Relaxed point defects in Mg3InAu2 (Pmc21)

Each is one defect in a periodic cell, named by the atoms that it adds and removes. Nearby atoms may have rearranged, and its site needn't be the most stable one. Unless it was free, the lattice is the bulk crystal's, which may come from another functional.

One Mg vacancy (Au16In8Mg23), relaxed in r2SCAN:
47
Lattice="0 8.6286 -6.306 0 -8.6286 -6.306 -8.6962 0 6.306" pbc="T T T"
Mg 0 2.485 -10.617
Mg 0 -0.807 -9.384
In -2.097 1.618 -8.372
Au 0 3.347 -7.786
Au -2.079 -1.051 -7.498
Mg 0 5.994 -7.338
Au 0 -5.184 -7.228
Mg -4.271 -2.646 -7.041
Mg 0 -2.57 -6.63
Mg -4.03 0.624 -6.266
Mg 0 0.773 -6.24
Mg -2.019 3.636 -5.768
Mg -2.314 -4.698 -5.688
In -6.628 -1.542 -5.353
In -2.069 7.086 -5.353
Au -2.383 -7.438 -4.792
Au -6.313 1.191 -4.792
In -2.246 -1.692 -4.726
Au 0 5.308 -4.581
Au -4.556 -3.335 -4.37
Au -4.14 5.294 -4.37
Au -2.065 1.106 -4.309
Au 0 -3.38 -4.008
Mg -4.524 -5.979 -3.773
Mg -4.173 2.65 -3.773
Mg 0 2.733 -3.578
Mg -4.701 -0.639 -3.192
Mg -3.995 7.989 -3.192
Mg 0 -0.388 -3.096
Mg -2.349 -3.952 -2.592
Mg -6.727 -3.599 -2.583
Mg -6.347 4.677 -2.592
Mg -1.969 5.03 -2.583
In -6.599 1.618 -2.066
Au -2.332 -1.234 -1.802
Au -6.364 7.395 -1.802
In -6.674 -7.083 -1.362
In -2.023 1.546 -1.362
Au -6.618 -1.051 -1.192
Au -4.32 -5.36 -1.129
Au -4.376 3.268 -1.129
Mg -4.425 -2.646 -0.735
Mg -4.666 0.624 0.04
Mg -6.677 3.636 0.538
Mg -6.382 -4.698 0.618
In -6.451 -1.692 1.58
Au -6.631 1.106 1.997
